Relaxed surfaces of BaCaC2O6 (P321)

Miller indices refer to the conventional cell with roughly a = 8.7 Å, c = 6.1 Å. A slab's termination, or an adsorbate's site, needn't be the most stable one. Unless it was free, the lattice is the bulk crystal's, which may come from another functional.

A (11-22) slab (15 Ba, 30 C, 15 Ca and 90 O atoms), relaxed in r2SCAN+rVV10 with the first 49 atoms held:
150
Lattice="10.5671 0 0 0 15 0 0 0 28.1116" pbc="T T F"
Ba 4.576 2.339 11.944
O 7.418 6.369 11.872
O 7.365 8.593 11.91
Ba 4.576 12.661 11.944
C 8.259 12.5 12.012
O 2.394 6.161 12.158
O 2.26 3.934 12.252
O 7.219 12.578 12.768
O 5.139 10.095 12.862
O 9.815 1.425 12.998
O 9.705 3.652 13.075
O 0.074 7.462 13.177
O 5.422 0.038 13.268
Ca 7.773 0 13.403
C 9.247 2.5 13.424
Ca 7.469 4.786 13.616
C 4.094 10 13.611
Ca 7.469 10.214 13.616
O 0.358 12.405 13.581
C 9.566 7.5 13.88
O 3.626 8.839 13.92
C 4.392 0 14.037
O 3.492 11.066 14.014
O 8.18 2.422 14.141
O 5.306 6.075 14.106
O 5.196 3.848 14.183
Ba 1.256 0 14.266
O 9.035 6.407 14.299
O 9.089 8.631 14.262
C 9.863 12.5 14.306
O 3.816 1.093 14.391
Ba 1.028 5.161 14.425
Ba 1.028 9.839 14.425
O 3.87 13.869 14.354
C 4.711 5 14.493
O 9.412 13.661 14.639
O 9.278 11.434 14.733
O 3.671 5.078 15.249
O 1.591 2.595 15.344
O 6.267 8.926 15.479
O 6.156 11.152 15.556
O 1.873 7.538 15.75
O 7.092 14.962 15.658
Ca 4.224 7.5 15.885
C 5.698 10 15.905
C 0.545 2.5 16.092
Ca 3.92 2.714 16.097
O 7.377 4.905 16.062
Ca 3.92 12.286 16.097
O 6.251 1.441 8.133
O 1.821 10.025 8.117
O 6.172 3.699 8.267
O 7.239 7.472 8.28
O 2.057 0.033 8.461
C 5.71 2.537 8.494
Ca 4.213 0.212 8.707
C 0.69 9.935 8.706
C 6.093 7.509 8.823
O 7.503 12.414 8.802
C 0.904 0.021 9.01
Ca 4.014 4.753 8.975
O 0.157 8.784 8.963
Ca 3.823 10.104 8.985
O 4.553 2.464 9.138
O 5.508 8.636 9.058
O 0.05 10.994 9.085
O 2.02 6.065 9.225
C 6.303 12.523 9.202
Ba 8.398 0.002 9.294
O 0.276 1.123 9.278
O 1.843 3.847 9.304
O 5.528 6.422 9.251
O 0.313 13.912 9.296
Ba 8.234 9.836 9.423
O 5.773 13.693 9.379
C 1.346 5.011 9.516
Ba 8.11 5.176 9.494
O 5.597 11.477 9.5
O 0.192 5.118 10.108
O 8.674 2.607 10.34
Ca 0.754 7.479 10.827
O 8.968 7.53 10.789
O 2.792 8.927 10.756
O 2.666 11.147 10.794
O 3.703 14.984 10.863
Ca 0.459 2.7 10.981
Ca 0.415 12.324 10.975
C 7.634 2.502 11.093
C 2.163 10.001 11.115
O 4.004 4.91 11.259
C 2.538 0.014 11.433
O 7.173 1.337 11.396
O 7.029 3.567 11.5
C 7.944 7.502 11.555
O 8.836 13.583 11.612
O 2.03 1.144 11.746
O 1.041 9.924 11.704
O 8.738 11.351 11.695
Ba 4.829 7.494 11.813
O 1.992 13.916 11.785
C 2.864 5.002 11.885
C 6.02 0 16.35
O 0.074 1.336 16.396
O 10.522 3.565 16.5
C 0.843 7.499 16.512
O 4.608 9.922 16.603
O 1.776 13.567 16.561
O 5.526 1.117 16.744
C 6.293 4.99 16.731
O 1.685 11.34 16.658
O 0.244 8.597 16.83
O 5.48 13.897 16.767
O 0.35 6.372 16.855
Ba 8.274 7.478 16.915
C 1.173 12.494 16.934
O 5.798 6.146 17.032
Ba 8.036 12.661 17.01
Ba 8.073 2.354 17.085
O 5.692 3.927 17.154
O 0.107 12.564 17.644
O 2.775 1.38 17.958
O 2.726 3.602 18.142
O 8.666 10.058 18.232
Ca 0.667 0.021 18.283
O 3.608 7.474 18.321
C 2.199 2.448 18.42
O 8.956 0.07 18.518
Ca 0.394 4.774 18.545
Ca 0.427 10.204 18.451
C 7.414 9.986 18.608
O 3.753 12.44 18.604
O 6.729 11.063 18.733
O 6.858 8.844 18.783
C 2.463 7.447 18.982
C 7.782 0.017 19.099
O 1.114 2.365 19.075
O 8.872 3.89 19.102
O 9.056 6.088 19.085
Ba 4.743 14.879 19.105
Ba 4.628 5.204 19.22
O 1.893 8.565 19.223
Ba 4.385 9.915 19.228
O 7.129 1.1 19.308
C 8.316 5.045 19.301
C 2.629 12.547 19.285
O 7.25 13.878 19.337
O 2.036 6.323 19.405
O 2.041 11.471 19.643
O 2.201 13.719 19.568
O 7.097 5.148 19.656

A (01-12) slab (12 Ba, 24 C, 12 Ca and 72 O atoms), relaxed in r2SCAN+rVV10 with the first 48 atoms held:
120
Lattice="8.6603 0 0 0 16.1761 0 0 0 27.7444" pbc="T T F"
O 0.575 14.055 11.878
O 3.769 0.622 11.973
O 3.605 5.976 12.131
O 0.71 8.719 12.225
O 7.375 12.914 12.339
C 0 12.995 12.332
O 5.616 15.634 12.443
C 4.33 15.716 12.394
Ba 5.959 2.267 12.468
C 4.33 4.993 12.543
O 5.616 5.075 12.494
Ca 7.464 10.355 12.468
C 0 7.714 12.605
O 7.375 7.795 12.598
O 0.71 11.99 12.712
O 3.605 14.733 12.806
O 3.769 3.911 12.964
O 0.575 6.654 13.059
Ba 1.351 0.097 13.344
O 3.721 11.949 13.397
O 7.985 3.868 13.515
Ca 2.763 7.838 13.484
C 4.33 10.886 13.784
O 5.615 10.865 13.834
O 1.284 2.889 13.91
C 0 2.869 13.961
O 3.655 9.886 14.23
O 8.051 1.805 14.348
Ca 7.093 5.916 14.26
Ba 5.681 13.657 14.4
O 4.906 7.1 14.686
O 8.099 9.843 14.78
O 7.936 15.197 14.938
O 5.04 1.764 15.033
O 3.045 5.96 15.146
C 4.33 6.041 15.139
C 0 8.762 15.201
Ca 3.134 3.4 15.276
O 1.286 8.679 15.25
Ba 1.629 11.488 15.276
O 1.286 14.296 15.302
O 3.045 0.84 15.406
C 4.33 0.759 15.413
C 0 14.214 15.351
O 5.04 5.035 15.519
O 7.936 7.779 15.614
O 8.099 13.132 15.772
O 4.906 15.876 15.866
O 0.852 2.011 8.229
O 7.7 0.738 8.496
C 0.33 0.877 8.513
Ca 7.323 3.056 8.727
Ba 6.095 11.557 8.904
O 1.049 16.06 8.929
O 8.077 7.517 9.197
O 8.408 12.863 9.234
O 5.759 14.283 9.164
O 5.168 2.149 9.339
O 5.339 4.361 9.274
O 4.265 9.508 9.338
C 0.057 6.407 9.395
C 4.616 3.316 9.518
O 8.05 5.3 9.488
O 1.326 6.418 9.583
Ca 3.002 0.953 9.746
Ba 1.624 9.048 9.744
C 0.364 11.862 9.734
C 4.655 14.046 9.783
O 3.423 3.376 9.95
O 1.63 11.808 9.861
O 3.699 14.87 9.881
Ca 7.799 15.006 10.013
O 8.306 10.817 10.095
O 4.52 12.853 10.313
Ba 5.804 6.715 10.41
C 4.578 9.412 10.595
O 8.03 2.762 10.809
O 5.723 9.849 10.973
C 0.017 1.683 11.114
O 1.292 1.714 11.154
O 3.784 8.794 11.398
O 8.03 0.64 11.459
Ba 1.445 4.423 11.476
Ca 2.688 13.016 11.597
Ca 7.018 0.738 16.148
O 8.114 4.96 16.347
Ba 5.775 9.332 16.269
O 3.699 13.115 16.285
O 5.622 12.04 16.59
C 4.347 12.071 16.63
O 1.393 3.905 16.771
O 3.7 10.992 16.935
C 0.248 4.343 17.15
Ba 1.474 7.04 17.334
O 0.19 0.902 17.431
O 3.976 2.937 17.649
Ca 3.469 14.924 17.731
O 7.753 10.378 17.795
O 5.96 1.946 17.884
O 8.03 15.061 17.864
C 4.694 1.892 18.01
Ba 5.954 4.706 18
Ca 7.333 12.801 17.998
C 0.325 15.885 17.962
O 5.656 7.337 18.161
C 0.286 10.438 18.226
C 4.387 7.347 18.349
O 3.72 8.454 18.257
O 8.595 4.246 18.407
O 0.838 11.606 18.406
O 4.078 0.891 18.511
O 3.747 6.238 18.548
O 1.009 9.394 18.471
O 1.428 15.648 18.58
Ba 1.764 2.197 18.841
O 5.379 13.87 18.816
Ca 2.993 10.699 19.017
C 4.661 12.878 19.231
O 3.37 13.016 19.248
O 5.182 11.743 19.515

A (11-20) slab (9 Ba, 18 C, 9 Ca and 54 O atoms), relaxed in r2SCAN+rVV10 with the first 30 atoms held:
90
Lattice="6.0551 0 0 0 15 0 0 0 27.6562" pbc="T T F"
Ba 0 7.5 12.23
Ba 0 2.339 12.509
Ba 0 12.661 12.509
O 1.57 0.038 12.575
O 4.98 4.905 12.574
O 1.075 10.095 12.574
O 4.485 14.962 12.575
O 2.19 6.075 13.149
O 3.865 8.926 13.149
O 2.19 3.848 13.284
O 3.865 11.152 13.284
C 1.609 0 13.859
C 4.446 0 13.859
C 2.166 5 13.859
C 4.965 5 13.859
C 1.09 10 13.859
C 3.889 10 13.859
O 4.98 6.161 14.42
O 1.075 8.839 14.42
O 1.57 1.093 14.534
O 4.485 1.131 14.469
O 1.57 13.869 14.469
O 4.485 13.907 14.534
O 4.98 3.934 14.584
O 1.075 11.066 14.584
O 2.19 5.078 15.145
Ca 3.028 7.5 15.056
O 3.865 9.922 15.145
Ca 3.028 2.714 15.426
Ca 3.028 12.286 15.426
Ba 0 0 8.078
O 0.864 2.573 8.213
O 1.463 7.493 8.21
O 4.592 7.507 8.21
O 5.192 12.427 8.213
Ba 6.022 5.143 8.344
Ba 0.033 9.857 8.344
O 4.011 1.392 8.944
O 2.045 13.609 8.944
O 3.984 3.644 9.087
O 2.071 11.356 9.087
C 1.03 2.493 9.479
C 1.575 7.47 9.478
C 4.48 7.53 9.478
C 5.025 12.507 9.479
C 3.941 2.481 9.622
C 2.114 12.519 9.622
O 1.08 1.336 10.061
O 1.552 6.341 10.117
O 4.503 8.659 10.117
O 4.975 13.664 10.061
O 1.08 3.563 10.206
O 4.47 6.431 10.164
O 1.585 8.569 10.164
O 4.975 11.437 10.206
Ca 3.028 0 10.754
O 3.789 2.399 10.912
O 2.266 12.601 10.912
Ca 3.038 4.766 11.096
Ca 3.017 10.234 11.096
Ba 0 0 16.547
O 1.065 2.567 16.934
Ba 0.046 5.181 16.857
Ba 6.009 9.819 16.857
O 4.991 12.433 16.934
O 4.497 7.398 16.964
O 1.559 7.602 16.964
O 3.883 1.401 17.409
O 2.172 13.599 17.409
O 3.915 3.618 17.549
O 2.14 11.382 17.549
C 3.918 2.462 18.146
C 2.138 12.538 18.146
C 1.119 2.464 18.23
C 4.936 12.536 18.23
C 4.454 7.429 18.262
C 1.602 7.571 18.262
O 1.155 1.296 18.764
O 1.664 6.437 18.849
O 4.391 8.563 18.849
O 4.9 13.704 18.764
O 1.129 3.538 18.934
O 4.546 6.329 18.916
O 1.509 8.671 18.916
O 4.926 11.462 18.934
Ca 3.028 0 19.102
O 3.86 2.385 19.414
Ca 3.011 4.747 19.364
Ca 3.044 10.253 19.364
O 2.195 12.615 19.414

A (10-12) slab (12 Ba, 24 C, 12 Ca and 72 O atoms), relaxed in r2SCAN+rVV10 with the first 54 atoms held:
120
Lattice="8.6603 0 0 0 16.1761 0 0 0 27.0298" pbc="T T F"
O 7.375 13.491 11.547
Ba 7.31 0.097 11.583
O 5.005 11.914 11.65
C 0 13.398 11.568
O 0.609 3.903 11.74
Ca 5.897 7.838 11.723
O 5.616 5.332 11.831
C 4.33 5.396 11.78
O 7.95 9.346 12.018
O 3.046 10.935 12.045
C 4.33 10.886 12.023
O 0.561 12.327 12.016
O 4.891 1.427 12.206
O 7.376 2.819 12.177
C 0 2.869 12.2
O 3.62 4.408 12.204
C 0 8.359 12.442
O 1.286 8.422 12.391
Ca 1.567 5.916 12.499
O 4.94 9.851 12.483
O 0.675 1.84 12.572
Ba 2.98 13.657 12.639
O 3.045 0.263 12.676
C 4.33 0.356 12.654
O 8.085 7.281 12.852
O 5.055 15.538 13.039
Ca 5.527 3.4 13.515
Ba 7.031 11.488 13.515
O 5.055 7.437 13.99
O 8.085 15.694 14.178
C 4.33 6.443 14.376
O 3.045 6.537 14.354
Ba 2.98 9.319 14.391
Ca 1.567 0.883 14.531
O 0.675 4.959 14.457
O 4.94 13.125 14.547
C 0 14.617 14.587
O 1.286 14.554 14.639
O 3.62 2.392 14.825
C 0 3.931 14.83
O 4.891 5.373 14.824
O 7.376 3.981 14.852
O 0.561 10.648 15.013
O 3.046 12.04 14.985
C 4.33 12.09 15.007
O 7.95 13.629 15.012
C 4.33 1.404 15.25
O 5.616 1.467 15.199
O 0.609 2.896 15.29
Ca 5.897 15.138 15.306
Ba 7.31 6.702 15.447
O 5.005 11.062 15.38
O 7.375 9.484 15.483
C 0 9.578 15.461
Ca 5.426 1.136 8.283
O 5.079 5.204 8.434
O 8.09 13.542 8.574
C 4.303 4.268 8.796
O 0.621 2.716 8.859
Ba 3.018 7.179 8.948
O 4.88 10.936 8.939
O 3.536 16.104 8.88
O 7.381 1.576 9.007
O 4.822 3.058 9.012
O 3.065 4.427 9.013
C 0.018 12.446 8.966
O 1.304 12.406 9.024
C 0.021 1.638 9.1
Ca 1.469 14.673 9.122
O 2.997 9.771 9.217
C 4.29 9.878 9.316
O 0.58 8.323 9.433
O 7.987 11.46 9.393
O 0.638 0.589 9.533
C 4.255 15.181 9.469
O 5.538 15.333 9.502
Ca 6.012 12.632 9.726
O 4.932 8.848 9.77
Ba 7.334 4.519 9.857
C 0.012 7.272 9.87
O 7.406 7.143 9.984
O 3.695 14.154 9.954
O 0.77 6.241 10.193
Ca 1.181 10.341 10.506
Ba 2.645 2.359 10.708
O 0.719 14.432 11.25
O 3.757 6.479 11.395
O 3.759 0.298 15.63
O 0.727 8.574 15.805
Ca 1.238 12.52 16.338
Ba 2.734 4.552 16.556
O 0.707 0.395 16.789
Ba 7.281 2.509 17.249
O 5.465 7.81 17.175
Ca 5.891 10.091 17.244
C 8.653 15.611 17.217
O 7.366 15.672 17.203
O 3.665 9.108 17.273
C 4.211 7.91 17.366
O 5.012 14.118 17.397
O 0.582 6.286 17.631
O 7.892 11.653 17.643
O 4.875 3.384 17.723
O 7.342 5.125 17.657
O 3.439 6.936 17.651
O 3.063 13.095 17.699
O 0.558 14.554 17.738
C 4.321 13.054 17.783
C 8.597 5.173 17.876
Ca 1.506 8.273 17.916
O 1.202 10.68 17.984
O 3.029 2.22 18.145
C 8.594 10.62 18.07
Ba 3 15.867 18.054
C 4.317 2.322 18.158
O 0.596 4.132 18.226
O 4.983 12.087 18.306
O 7.983 9.581 18.482
O 5.041 1.308 18.55
Ba 7.028 13.656 18.865

A (10-10) slab (6 Ba, 12 C, 6 Ca and 36 O atoms), relaxed in r2SCAN+rVV10:
60
Lattice="6.0551 0 0 0 8.6603 0 0 0 30.6046" pbc="T T F"
O 5.129 8.026 8.001
O 2.055 0.618 8.132
C 5.001 0.063 9.028
O 4.941 1.355 9.033
Ca 2.995 2.434 9.164
C 2.093 8.638 9.208
Ba 5.989 5.936 9.256
O 2.089 7.362 9.33
O 4.962 8.133 10.226
O 1.431 3.741 10.267
O 2.199 0.669 10.354
O 4.38 3.795 10.382
C 1.568 4.295 11.435
C 4.434 4.395 11.518
O 1.559 5.571 11.537
O 4.545 5.676 11.545
Ba 6 1.579 11.563
Ca 3.025 7.48 11.584
O 1.611 3.562 12.487
O 4.485 3.723 12.61
O 1.058 8.06 12.934
O 3.875 0.704 13.06
Ba 0.016 5.656 13.881
O 3.877 7.357 14.033
C 1.082 8.632 14.088
C 3.89 8.639 14.125
O 1.07 1.259 14.171
Ca 3.02 2.742 14.226
O 1.072 7.915 15.161
O 3.846 0.545 15.283
O 2.209 4.875 15.322
O 4.983 3.584 15.443
O 4.985 5.589 16.433
Ca 3.035 7.072 16.379
C 2.165 4.309 16.48
C 4.973 4.302 16.517
O 2.178 3.027 16.571
Ba 6.039 1.326 16.723
O 2.181 5.034 17.545
O 4.997 3.73 17.67
O 1.571 8.053 17.995
O 4.444 7.892 18.118
Ca 3.03 3.149 19.02
Ba 0.055 5.91 19.041
C 1.621 0.065 19.087
O 4.496 1.241 19.068
O 1.51 1.346 19.06
C 4.487 8.625 19.17
O 1.675 8.125 20.223
O 3.856 4.999 20.25
O 4.624 8.072 20.337
O 1.093 3.803 20.379
Ba 0.066 1.606 21.349
O 3.966 3.031 21.274
C 3.962 4.308 21.396
Ca 3.06 6.764 21.441
C 1.054 4.393 21.576
O 1.114 5.686 21.572
O 4 4.948 22.472
O 0.926 3.696 22.604

A (11-22) slab (24 Ba, 48 C, 24 Ca and 144 O atoms), relaxed in r2SCAN+rVV10 with the first 89 atoms held:
240
Lattice="10.5671 0 0 0 15 0 0 0 35.5553" pbc="T T F"
O 8.18 2.422 14.141
O 5.306 6.075 14.106
O 5.196 3.848 14.183
Ba 1.256 0 14.266
O 9.035 6.407 14.299
O 9.089 8.631 14.262
C 9.863 12.5 14.306
O 3.816 1.093 14.391
Ba 1.028 5.161 14.425
Ba 1.028 9.839 14.425
O 3.87 13.869 14.354
C 4.711 5 14.493
O 9.412 13.661 14.639
O 9.278 11.434 14.733
O 3.671 5.078 15.249
O 1.591 2.595 15.344
O 6.267 8.926 15.479
O 6.156 11.152 15.556
O 1.873 7.538 15.75
O 7.092 14.962 15.658
Ca 4.224 7.5 15.885
C 5.698 10 15.905
C 0.545 2.5 16.092
Ca 3.92 2.714 16.097
O 7.377 4.905 16.062
Ca 3.92 12.286 16.097
C 6.017 0 16.362
O 0.077 1.339 16.402
O 10.51 3.566 16.496
C 0.843 7.5 16.518
O 4.631 9.922 16.622
O 1.758 13.575 16.587
O 5.54 1.131 16.743
Ba 8.274 7.5 16.747
O 1.647 11.348 16.664
C 6.315 5 16.787
O 0.321 6.369 16.835
O 5.487 13.907 16.781
Ba 8.046 2.339 16.906
O 0.267 8.593 16.872
Ba 8.046 12.661 16.906
C 1.162 12.5 16.974
O 5.864 6.161 17.121
O 5.729 3.934 17.214
O 0.122 12.578 17.73
O 8.609 10.095 17.825
O 2.718 1.425 17.96
O 2.607 3.652 18.037
O 3.544 7.462 18.139
O 8.891 0.038 18.231
Ca 0.675 0 18.366
C 2.15 2.5 18.387
O 3.828 12.405 18.544
Ca 0.372 4.786 18.578
C 7.564 10 18.574
Ca 0.372 10.214 18.578
C 2.468 7.5 18.843
O 7.096 8.839 18.883
C 7.861 0 18.999
O 6.961 11.066 18.977
O 1.082 2.422 19.104
O 8.666 3.848 19.145
O 8.776 6.075 19.068
Ba 4.726 0 19.228
O 1.991 8.631 19.224
O 1.938 6.407 19.262
C 2.766 12.5 19.268
O 7.339 13.869 19.316
O 7.286 1.093 19.354
Ba 4.497 5.161 19.388
Ba 4.497 9.839 19.388
C 8.18 5 19.455
O 2.315 13.661 19.602
O 2.18 11.434 19.696
O 7.14 5.078 20.212
O 5.06 2.595 20.306
O 9.736 8.926 20.441
O 9.626 11.152 20.518
O 10.562 14.962 20.62
O 5.343 7.538 20.712
Ca 7.694 7.5 20.847
C 9.168 10 20.868
O 0.279 4.905 21.025
C 4.015 2.5 21.055
Ca 7.39 2.714 21.059
Ca 7.39 12.286 21.059
C 9.487 0 21.324
O 3.547 1.339 21.364
O 3.413 3.566 21.458
O 6.249 1.433 8.143
O 1.84 10.023 8.12
O 6.172 3.69 8.273
O 7.241 7.457 8.273
O 2.081 0.026 8.513
C 5.718 2.528 8.521
C 0.707 9.929 8.705
Ca 4.235 0.21 8.766
C 6.095 7.498 8.815
O 7.508 12.41 8.786
C 0.912 0.014 9.025
Ca 4.032 4.735 9.013
O 5.506 8.626 9.033
O 0.176 8.776 8.959
Ca 3.837 10.108 8.997
O 0.062 10.986 9.082
O 4.584 2.456 9.202
C 6.318 12.514 9.215
Ba 8.397 0.002 9.28
O 0.281 1.117 9.282
O 1.853 3.842 9.309
O 2.045 6.06 9.265
O 5.534 6.415 9.257
O 0.31 13.906 9.286
Ba 8.24 9.826 9.392
O 5.791 13.682 9.415
C 1.363 5.005 9.535
Ba 8.116 5.161 9.482
O 5.619 11.465 9.519
O 0.206 5.111 10.121
O 8.669 2.598 10.333
Ca 0.767 7.477 10.823
O 8.98 7.504 10.77
O 2.797 8.928 10.765
O 2.677 11.15 10.808
O 3.733 14.987 10.927
Ca 0.47 2.694 10.971
Ca 0.423 12.322 10.963
C 7.634 2.495 11.094
C 2.17 10.004 11.124
O 4.009 4.905 11.295
O 7.176 1.332 11.405
C 2.548 0.016 11.455
O 7.036 3.562 11.507
C 7.941 7.493 11.515
O 8.826 13.588 11.588
O 1.044 9.927 11.708
O 8.725 11.356 11.66
O 2.035 1.148 11.757
O 7.402 6.366 11.841
Ba 4.833 7.495 11.814
O 7.366 8.598 11.839
O 1.986 13.919 11.781
C 2.874 5.001 11.927
Ba 4.594 2.34 12.038
C 8.247 12.505 11.977
Ba 4.61 12.659 11.984
O 2.418 6.161 12.226
O 2.258 3.933 12.279
O 7.216 12.579 12.752
O 5.163 10.087 12.859
O 9.804 1.426 12.979
O 9.683 3.655 13.039
O 0.066 7.458 13.159
O 5.464 0.037 13.333
Ca 7.805 0.001 13.414
C 9.241 2.502 13.402
Ca 7.487 4.782 13.618
C 4.118 9.998 13.613
Ca 7.494 10.215 13.605
O 0.355 12.409 13.582
C 9.568 7.499 13.871
O 3.651 8.841 13.93
O 3.519 11.067 14.011
C 4.408 -0.001 14.057
C 4.303 7.497 21.464
O 5.206 13.583 21.53
O 8.106 9.921 21.59
O 5.092 11.359 21.599
O 9.002 1.132 21.685
Ba 1.154 7.5 21.673
Ba 0.933 2.337 21.822
C 9.785 5 21.763
O 3.78 6.365 21.776
O 3.717 8.587 21.806
Ba 0.936 12.671 21.848
O 8.968 13.908 21.762
C 4.605 12.51 21.91
O 9.334 6.159 22.09
O 9.209 3.933 22.201
O 3.563 12.585 22.663
O 1.529 10.08 22.772
O 6.198 1.436 22.961
O 6.068 3.662 23.001
O 7.054 7.439 23.141
O 1.876 0.122 23.247
Ca 4.171 0.019 23.318
C 5.617 2.512 23.352
Ca 3.843 4.789 23.492
C 0.479 10.001 23.515
Ca 3.838 10.197 23.483
O 7.32 12.385 23.502
C 5.954 7.49 23.79
O 10.56 8.843 23.82
C 0.807 0.036 23.949
O 10.462 11.073 23.915
O 4.518 2.436 24.037
O 1.689 6.071 23.976
O 1.598 3.844 24.061
C 6.222 12.474 24.149
O 0.146 1.109 24.231
O 5.396 6.394 24.196
O 5.452 8.614 24.15
C 1.091 4.997 24.348
O 0.338 13.891 24.27
O 5.728 13.631 24.443
Ba 8.208 14.966 24.374
Ba 7.956 5.152 24.48
Ba 8.005 9.852 24.532
O 5.611 11.413 24.559
O 0.031 5.064 25.069
O 2.701 8.869 25.366
O 2.665 11.091 25.557
O 8.596 2.543 25.681
Ca 0.59 7.519 25.705
C 2.134 9.939 25.834
O 3.582 14.97 25.785
Ca 0.36 2.703 25.863
O 3.673 4.943 26.022
O 8.879 7.569 25.972
Ca 0.363 12.274 25.962
C 7.346 2.472 26.063
O 6.787 1.332 26.235
O 6.664 3.551 26.195
C 2.418 14.938 26.409
Ba 4.654 7.38 26.526
C 7.7 7.52 26.541
O 1.051 9.859 26.495
O 8.847 11.381 26.537
O 9.025 13.579 26.509
O 1.824 1.051 26.611
Ba 4.575 12.683 26.64
Ba 4.309 2.421 26.662
C 2.55 5.046 26.703
O 7.044 8.605 26.739
C 8.285 12.535 26.715
O 7.164 6.383 26.781
O 1.992 13.814 26.836
O 2.119 6.216 26.99
O 7.055 12.637 27.036
O 1.964 3.968 27.061

A (11-21) slab (9 Ba, 18 C, 9 Ca and 54 O atoms), relaxed in r2SCAN+rVV10 with the first 36 atoms held:
90
Lattice="10.5671 0 0 -0.0791 10.5669 0 0 0 27.1327" pbc="T T F"
O 5.778 0.637 11.532
C 7.861 7.92 11.662
O 1.131 3.041 11.808
O 10.051 4.542 11.941
C 4.711 1.197 11.986
O 8.392 6.849 12.135
O 6.786 8.389 12.188
O 10.063 10.085 12.29
O 3.189 5.237 12.397
O 1.554 6.75 12.506
O 6.917 3.286 12.577
Ba 5.832 5.876 12.923
O 4.142 0.735 13.046
C 2.15 5.715 12.988
Ba 9.381 2.126 13.15
Ba 2.055 9.397 13.15
C 9.487 9.558 13.312
Ca 2.94 2.962 13.46
C 6.315 2.813 13.614
Ca 9.958 6.181 13.762
O 4.466 8.183 13.828
Ca 6.106 10.004 13.762
O 8.457 10.126 13.831
O 10.009 8.532 13.884
O 1.664 5.115 14.02
O 1.32 1.384 14.117
O 5.27 3.408 14.079
O 6.783 1.772 14.212
O 7.722 5.757 14.944
C 4.015 7.594 14.882
O 9.248 4.133 15.054
C 0.843 0.849 15.184
O 4.601 6.536 15.33
C 8.18 4.693 15.508
O 2.953 8.037 15.463
O 1.294 10.345 15.657
O 0.129 8.686 8.04
O 1.734 7.087 8.227
C 0.821 7.841 8.688
O 6.705 6.668 8.818
O 3.69 0.068 9.194
O 10.263 1.549 9.264
C 9.048 1.886 9.5
Ba 2.19 2.317 9.513
O 8.678 3.114 9.56
C 5.936 6.017 9.602
O 8.166 0.957 9.742
Ba 9.154 5.854 9.717
Ba 5.859 9.148 9.698
O 6.268 4.84 10.022
O 0.548 7.723 9.998
Ca 10.067 9.828 10.016
O 4.864 6.575 10.059
C 2.904 9.997 10.056
O 1.015 4.672 10.299
Ca 2.553 6.628 10.393
O 1.772 10.487 10.45
Ca 6.554 2.656 10.489
O 8.308 8.431 10.565
O 3.338 8.906 10.587
O 4.242 2.243 11.366
C 0.543 4.098 11.366
O 10.292 1.293 15.622
O 3.172 2.978 15.796
O 6.676 8.684 15.774
O 5.088 10.243 15.896
O 10.423 6.844 16.115
C 5.666 9.185 16.401
O 7.609 4.228 16.539
Ba 9.192 9.349 16.569
C 2.556 2.438 16.805
Ba 2.33 5.529 16.836
Ca 6.433 6.44 16.979
Ca 3.12 9.831 17.011
C 9.77 6.311 17.125
Ba 5.695 2.398 17.239
O 1.498 2.984 17.248
O 3.065 1.398 17.36
Ca 9.82 3.028 17.425
O 5.154 8.604 17.41
O 8.682 6.871 17.517
O 4.928 5.019 17.725
O 10.25 5.275 17.685
O 7.426 0.232 17.823
O 9.562 0.734 18.305
C 8.312 1.053 18.276
O 7.984 2.266 18.564
C 4.248 4.596 18.824
O 3.275 5.326 19.185
O 4.569 3.48 19.301
